Relaxed structures: P63/mmc Ti2InN(10-10) on P63/mmc Ti2AlN(10-10)

1 cell of Ti2InN(10-10) on 1 of Ti2AlN(10-10), with [1-210] along [1-210]; the film is strained by −2.8% and −2.9% in the plane and +2.6% along its normal. The learned potential PET-MAD placed the film on the substrate, for up to three pairs of terminations. DFT then relaxed up to 6 Å on each side of the interface, with the rest of the substrate held and the rest of the film rigid, and the same atoms of each slab alone.

The interface (10 Al, 10 In, 20 N and 40 Ti atoms), relaxed in r2SCAN+rVV10:
80
Lattice="2.9751 0 0 0 13.6051 0 0 0 40.32" pbc="T T F"
Al 0.002 10.201 6.581
Ti 1.49 7.944 7.312
Ti 1.492 12.457 7.315
N 0.001 0.047 7.939
N 0.003 6.752 7.94
Ti 1.489 1.142 8.853
Ti 1.491 5.659 8.853
Al 1.489 10.204 8.96
Al 0.003 3.402 9.739
Ti 0.001 7.959 9.74
Ti 0 12.447 9.741
N 1.488 0.016 10.582
N 1.488 6.785 10.581
Ti 0.001 1.163 11.448
Ti 0.001 5.64 11.447
Al 0 10.204 11.447
Al 1.488 3.401 12.289
Ti 1.488 7.973 12.289
Ti 1.488 12.435 12.289
N 0 0 13.148
N 0 6.803 13.148
Ti 1.488 1.175 14.011
Ti 1.488 5.628 14.011
Al 1.487 10.204 13.987
Al 0 3.401 14.867
Ti 0 7.959 14.86
Ti 0 12.449 14.861
N 1.488 0.022 15.724
N 1.488 6.781 15.724
Al 2.974 10.204 16.467
Ti 0 1.185 16.602
Ti 0 5.617 16.601
Al 1.488 3.401 17.438
Ti 1.487 7.924 17.424
Ti 1.487 12.483 17.424
N 0 0.011 18.323
N 2.975 6.792 18.323
In 1.487 10.204 19.076
Ti 1.487 1.184 19.197
Ti 1.487 5.619 19.196
Al 2.975 3.402 19.966
Ti 2.974 7.892 20.072
Ti 2.975 12.516 20.071
N 1.487 0.013 20.953
N 1.487 6.789 20.953
Ti 2.975 1.133 21.823
Ti 2.974 5.67 21.823
In 2.975 10.204 21.797
In 1.487 3.401 22.648
Ti 1.487 7.892 22.735
Ti 1.487 12.516 22.735
N 0 0.019 23.619
N 2.974 6.783 23.618
Ti 1.487 1.112 24.524
Ti 1.487 5.69 24.523
In 1.487 10.204 24.497
In 0.001 3.401 25.427
Ti 2.973 7.881 25.406
Ti 0.001 12.526 25.407
N 1.486 0.001 26.323
N 1.487 6.802 26.321
Ti 2.973 1.079 27.238
Ti 0.001 5.724 27.238
In 0.001 10.203 27.219
Ti 1.487 7.925 28.093
Ti 1.488 12.479 28.094
In 1.488 3.402 28.166
N 0 6.828 28.982
N 2.973 13.582 28.984
Ti 1.485 1.091 29.885
Ti 1.489 5.713 29.887
In 1.491 10.201 30.169
Ti 0.001 7.848 30.768
Ti 0.001 12.554 30.764
In 0.001 3.401 30.901
N 1.486 13.556 31.744
N 1.488 6.846 31.753
Ti 2.972 1.063 32.472
Ti 0.004 5.731 32.473
In 1.493 3.4 33.738

The strained slab of P63/mmc Ti2InN(10-10) alone (10 In, 10 N and 20 Ti atoms), relaxed in r2SCAN+rVV10:
40
Lattice="2.9751 0 0 0 13.6051 0 0 0 28" pbc="T T F"
In 1.486 10.203 6.655
Ti 2.974 7.896 7.863
Ti 2.974 12.511 7.862
N 1.487 0.049 8.565
N 1.486 6.752 8.566
Ti 2.974 1.058 9.533
Ti 2.973 5.743 9.534
In 2.973 10.204 9.46
In 1.486 3.401 10.244
Ti 1.486 7.902 10.428
Ti 1.486 12.506 10.428
N 2.974 0.021 11.32
N 2.973 6.781 11.319
Ti 1.486 1.118 12.221
Ti 1.486 5.684 12.22
In 1.486 10.204 12.167
In 2.974 3.401 13.104
Ti 2.972 7.882 13.082
Ti 2.975 12.527 13.084
N 1.485 0.001 14
N 1.485 6.803 13.998
Ti 2.972 1.079 14.915
Ti 2.975 5.724 14.914
In 2.975 10.204 14.895
In 1.486 3.402 15.842
Ti 1.486 7.926 15.77
Ti 1.486 12.479 15.771
N 2.974 6.828 16.659
N 2.972 13.582 16.66
Ti 1.483 1.092 17.562
Ti 1.488 5.713 17.564
In 1.49 10.201 17.846
Ti 0 7.848 18.445
Ti 2.974 12.554 18.441
In 2.974 3.402 18.578
N 1.487 6.846 19.429
N 1.484 13.557 19.421
Ti 2.97 1.064 20.148
Ti 0.003 5.731 20.149
In 1.491 3.4 21.415
